Relaxed crystal structures

GeW2O6 (I4/mmm), relaxed in r2SCAN:
{"group": "I4/mmm", "cell": {"a": 3.65, "c": 24.184}, "sites": [["Ge", "2a", 0, 0, 0], ["W", "4e", 0, 0, 0.1641], ["O", "4e", 0, 0, 0.0929], ["O", "8g", 0, 0.5, 0.1844]]}

GeW2O6 (C2/c), relaxed in r2SCAN:
{"group": "C2/c", "cell": {"a": 16.289, "b": 4.921, "c": 5.524, "beta": 89.77}, "sites": [["Ge", "4e", 0, 0.1681, 0.25], ["W", "8f", 0.3254, 0.2392, 0.3794], ["O", "8f", 0.4299, 0.4132, 0.4122], ["O", "8f", 0.3548, 0.0293, 0.1002], ["O", "8f", 0.2169, 0.039, 0.3144]]}

GeW2O6 (Pmc21), relaxed in r2SCAN:
{"group": "Pmc2_1", "cell": {"a": 7.896, "b": 5.428, "c": 5.462}, "sites": [["Ge", "2a", 0, 0.6858, 0.13], ["W", "4c", 0.2656, 0.2399, 0.0256], ["O", "2a", 0, 0.7481, 0.4863], ["O", "2b", 0.5, 0.7321, 0.5254], ["O", "4c", 0.2295, 0.5277, 0.24], ["O", "4c", 0.2664, -0.0211, 0.7918]]}

PbW2O6 (P4/mmm), no spin, relaxed in r2SCAN:
{"group": "P4/mmm", "cell": {"a": 3.884, "c": 7.889}, "sites": [["Pb", "1a", 0, 0, 0], ["W", "2h", 0.5, 0.5, 0.2641], ["O", "1c", 0.5, 0.5, 0], ["O", "1d", 0.5, 0.5, 0.5], ["O", "4i", 0, 0.5, 0.2513]]}

PbW2O6 (C2/c), no spin, relaxed in r2SCAN:
{"group": "C2/c", "cell": {"a": 16.916, "b": 4.934, "c": 5.573, "beta": 89.64}, "sites": [["Pb", "4e", 0, 0.2411, 0.25], ["W", "8f", 0.3234, 0.2428, 0.3742], ["O", "8f", 0.4233, 0.4025, 0.405], ["O", "8f", 0.3521, 0.0259, 0.1026], ["O", "8f", 0.2193, 0.0297, 0.3209]]}

GeW2O6 (P21/c), relaxed in r2SCAN:
{"group": "P2_1/c", "cell": {"a": 5.609, "b": 4.752, "c": 16.568, "beta": 121.05}, "sites": [["Ge", "4e", 0.2597, -0.0131, 0.0081], ["W", "4e", 0.2193, 0.4913, 0.1651], ["W", "4e", 0.7723, 0.4835, 0.1595], ["O", "4e", 0.0955, 0.1794, 0.0664], ["O", "4e", 0.6028, 0.1762, 0.0638], ["O", "4e", 0.3927, 0.6905, 0.0959], ["O", "4e", 0.8798, 0.7126, 0.0828], ["O", "4e", 0.111, 0.2565, 0.242], ["O", "4e", 0.3958, 0.7732, 0.2689]]}

GeW2O6 (Pm), relaxed in r2SCAN:
{"group": "Pm", "cell": {"a": 3.899, "b": 3.762, "c": 73.604, "beta": 91.64}, "sites": [["Ge", "1a", 0.25, 0, 0.83], ["Ge", "1b", 0.0177, 0.5, 0.8481], ["Ge", "1b", 0.5269, 0.5, 0.8686], ["Ge", "1a", 0.5621, 0, 0.8892], ["Ge", "1a", 0.0716, 0, 0.9088], ["Ge", "1b", 0.078, 0.5, 0.9293], ["Ge", "1b", 0.5883, 0.5, 0.9492], ["Ge", "1a", 0.5958, 0, 0.9693], ["W", "1a", -0.2937, 0, 0.0071], ["W", "1a", 0.5997, 0, 0.0592], ["W", "1a", -0.2631, 0, 0.1112], ["W", "1a", 0.6533, 0, 0.1631], ["W", "1a", -0.2059, 0, 0.2151], ["W", "1a", 0.7085, 0, 0.2669], ["W", "1a", -0.1491, 0, 0.3188], ["W", "1a", 0.7639, 0, 0.3706], ["W", "1a", -0.0925, 0, 0.4224], ["W", "1a", 0.8191, 0, 0.4741], ["W", "1a", -0.036, 0, 0.5258], ["W", "1a", 0.8741, 0, 0.5774], ["W", "1a", 0.0206, 0, 0.6289], ["W", "1a", 0.9284, 0, 0.6803], ["W", "1a", 0.0781, 0, 0.7315], ["W", "1a", 0.9838, 0, 0.7825], ["O", "1a", 0.1552, 0, 0.0051], ["O", "1a", 0.1477, 0, 0.0574], ["O", "1a", 0.1865, 0, 0.1095], ["O", "1a", 0.202, 0, 0.1615], ["O", "1a", 0.2435, 0, 0.2134], ["O", "1a", 0.2575, 0, 0.2653], ["O", "1a", 0.3001, 0, 0.3172], ["O", "1a", 0.313, 0, 0.3691], ["O", "1a", 0.3566, 0, 0.4209], ["O", "1a", 0.3685, 0, 0.4726], ["O", "1a", 0.4129, 0, 0.5244], ["O", "1a", 0.4238, 0, 0.5761], ["O", "1a", 0.4693, 0, 0.6277], ["O", "1a", 0.4787, 0, 0.6792], ["O", "1a", 0.5264, 0, 0.7307], ["O", "1a", 0.5335, 0, 0.7821], ["O", "1b", -0.3436, 0.5, 0.0039], ["O", "1b", -0.3468, 0.5, 0.0566], ["O", "1b", -0.3195, 0.5, 0.1087], ["O", "1b", -0.293, 0.5, 0.1607], ["O", "1b", -0.2622, 0.5, 0.2127], ["O", "1b", -0.2377, 0.5, 0.2646], ["O", "1b", -0.2054, 0.5, 0.3165], ["O", "1b", -0.1823, 0.5, 0.3684], ["O", "1b", -0.1489, 0.5, 0.4202], ["O", "1b", -0.1268, 0.5, 0.472], ["O", "1b", -0.0925, 0.5, 0.5238], ["O", "1b", -0.0713, 0.5, 0.5755], ["O", "1b", -0.0362, 0.5, 0.6273], ["O", "1b", -0.0163, 0.5, 0.679], ["O", "1b", 0.0217, 0.5, 0.7306], ["O", "1b", 0.0384, 0.5, 0.7819], ["O", "1a", -0.3533, 0, 0.0311], ["O", "1a", -0.3402, 0, 0.0832], ["O", "1a", -0.2991, 0, 0.1353], ["O", "1a", -0.284, 0, 0.1873], ["O", "1a", -0.2431, 0, 0.2392], ["O", "1a", -0.2277, 0, 0.2911], ["O", "1a", -0.1872, 0, 0.343], ["O", "1a", -0.1715, 0, 0.3948], ["O", "1a", -0.1315, 0, 0.4466], ["O", "1a", -0.1154, 0, 0.4984], ["O", "1a", -0.0758, 0, 0.5501], ["O", "1a", -0.0591, 0, 0.6018], ["O", "1a", -0.0208, 0, 0.6534], ["O", "1a", -0.0017, 0, 0.705], ["O", "1a", 0.0327, 0, 0.7564], ["O", "1a", 0.0491, 0, 0.8078]]}

GeW2O6 (P21/m), relaxed in r2SCAN:
{"group": "P2_1/m", "cell": {"a": 3.802, "b": 3.782, "c": 72.025, "beta": 89.99}, "sites": [["Ge", "2e", -0.0003, 0.75, 0.4295], ["Ge", "2e", 0.4997, 0.75, 0.4492], ["Ge", "2e", 0.4999, 0.25, 0.4694], ["Ge", "2e", -0.0001, 0.25, 0.4898], ["W", "2e", -0.0001, 0.25, 0.0194], ["W", "2e", 0.9987, 0.25, 0.0745], ["W", "2e", 0.0111, 0.25, 0.1284], ["W", "2e", 0.9748, 0.25, 0.1812], ["W", "2e", 0.0232, 0.25, 0.2332], ["W", "2e", 0.988, 0.25, 0.2857], ["W", "2e", 0.004, 0.25, 0.3393], ["W", "2e", 0.9989, 0.25, 0.394], ["O", "2e", -0.0003, 0.25, 0.0434], ["O", "2e", -0.0006, 0.25, 0.0987], ["O", "2e", 0.0002, 0.25, 0.1531], ["O", "2e", -0.0007, 0.25, 0.2069], ["O", "2e", -0.0004, 0.25, 0.2607], ["O", "2e", 0.0001, 0.25, 0.3149], ["O", "2e", -0.0007, 0.25, 0.3697], ["O", "2e", -0.0004, 0.25, 0.4231], ["O", "2e", -0.0001, 0.75, 0.0123], ["O", "2e", -0.0008, 0.75, 0.0709], ["O", "2e", 0.0029, 0.75, 0.1259], ["O", "2e", 0.0083, 0.75, 0.1802], ["O", "2e", -0.0085, 0.75, 0.2337], ["O", "2e", -0.0041, 0.75, 0.2878], ["O", "2e", 0.0003, 0.75, 0.3427], ["O", "2e", -0.0009, 0.75, 0.4022], ["O", "2e", 0.4999, 0.25, 0.017], ["O", "2e", 0.4993, 0.25, 0.0713], ["O", "2e", 0.5022, 0.25, 0.1261], ["O", "2e", 0.4992, 0.25, 0.1803], ["O", "2e", 0.5, 0.25, 0.2336], ["O", "2e", 0.4968, 0.25, 0.2875], ["O", "2e", 0.5002, 0.25, 0.3421], ["O", "2e", 0.4991, 0.25, 0.3954]]}

GeW2O6 (P21/c), relaxed in r2SCAN:
{"group": "P2_1/a", "cell": {"a": 7.58, "b": 3.786, "c": 18.204, "beta": 96.76}, "sites": [["Ge", "4e", 0.1517, 0.423, 0.4829], ["W", "4e", 0.0215, 0.2519, 0.076], ["W", "4e", 0.0809, 0.2445, 0.2862], ["O", "4e", 0.0491, 0.2569, 0.1742], ["O", "4e", 0.1103, 0.2731, 0.3898], ["O", "4e", 0.0133, 0.7508, 0.047], ["O", "4e", 0.079, 0.7545, 0.278], ["O", "4e", 0.2703, 0.25, 0.0719], ["O", "4e", 0.3306, 0.2501, 0.2846]]}

WO3 (Pmc21), no spin, relaxed in r2SCAN:
{"group": "Pmc2_1", "cell": {"a": 3.745, "b": 3.894, "c": 7.655}, "sites": [["W", "2a", 0, 0.0554, 0.022], ["O", "2b", 0.5, -0.0011, -0.0025], ["O", "2a", 0, 0.5064, 0.0055], ["O", "2a", 0, 0.0063, 0.2536]]}

GeW2O6 (P21/c), relaxed in r2SCAN+rVV10:
{"group": "P2_1/c", "cell": {"a": 5.6, "b": 4.744, "c": 16.525, "beta": 121.1}, "sites": [["Ge", "4e", 0.2596, -0.0129, 0.008], ["W", "4e", 0.2194, 0.4914, 0.165], ["W", "4e", 0.772, 0.4837, 0.1593], ["O", "4e", 0.0961, 0.1785, 0.0668], ["O", "4e", 0.6036, 0.1751, 0.0642], ["O", "4e", 0.392, 0.6899, 0.0955], ["O", "4e", 0.8787, 0.7116, 0.082], ["O", "4e", 0.1117, 0.2577, 0.2424], ["O", "4e", 0.3956, 0.7741, 0.2687]]}

GeW2O6 (P21/m), relaxed in r2SCAN+rVV10:
{"group": "P2_1/m", "cell": {"a": 3.796, "b": 3.776, "c": 71.819, "beta": 89.99}, "sites": [["Ge", "2e", 0.0002, 0.75, 0.4296], ["Ge", "2e", 0.5001, 0.75, 0.4492], ["Ge", "2e", 0.5, 0.25, 0.4694], ["Ge", "2e", 0, 0.25, 0.4898], ["W", "2e", -0.0001, 0.25, 0.0194], ["W", "2e", 0.9991, 0.25, 0.0743], ["W", "2e", 0.0096, 0.25, 0.1282], ["W", "2e", 0.9754, 0.25, 0.181], ["W", "2e", 0.0239, 0.25, 0.2332], ["W", "2e", 0.9912, 0.25, 0.2857], ["W", "2e", 0.0034, 0.25, 0.3394], ["W", "2e", 1, 0.25, 0.3941], ["O", "2e", -0.0002, 0.25, 0.0434], ["O", "2e", -0.0004, 0.25, 0.0986], ["O", "2e", 0.0001, 0.25, 0.153], ["O", "2e", -0.0001, 0.25, 0.2069], ["O", "2e", 0.0009, 0.25, 0.2607], ["O", "2e", 0.0009, 0.25, 0.3149], ["O", "2e", 0.0003, 0.25, 0.3697], ["O", "2e", 0.0003, 0.25, 0.4232], ["O", "2e", -0.0001, 0.75, 0.0122], ["O", "2e", -0.0006, 0.75, 0.0707], ["O", "2e", 0.0031, 0.75, 0.1257], ["O", "2e", 0.0086, 0.75, 0.1801], ["O", "2e", -0.0077, 0.75, 0.2337], ["O", "2e", -0.0027, 0.75, 0.2879], ["O", "2e", 0.0012, 0.75, 0.3428], ["O", "2e", 0, 0.75, 0.4022], ["O", "2e", 0.4999, 0.25, 0.0169], ["O", "2e", 0.4994, 0.25, 0.0712], ["O", "2e", 0.5025, 0.25, 0.126], ["O", "2e", 0.4988, 0.25, 0.1802], ["O", "2e", 0.5016, 0.25, 0.2336], ["O", "2e", 0.498, 0.25, 0.2876], ["O", "2e", 0.5012, 0.25, 0.3422], ["O", "2e", 0.5001, 0.25, 0.3954]]}

GeW2O6 (Cmcm), relaxed in r2SCAN:
{"group": "Cmcm", "cell": {"a": 3.789, "b": 36.213, "c": 3.765}, "sites": [["Ge", "4c", 0, 0.2458, 0.25], ["W", "4c", 0, 0.0384, 0.25], ["W", "4c", 0, 0.1451, 0.25], ["O", "4c", 0, 0.0868, 0.25], ["O", "4c", 0, 0.1952, 0.25], ["O", "4c", 0, 0.5352, 0.25], ["O", "4c", 0, 0.6423, 0.25], ["O", "4c", 0, 0.8607, 0.25], ["O", "4c", 0, 0.9764, 0.25]]}
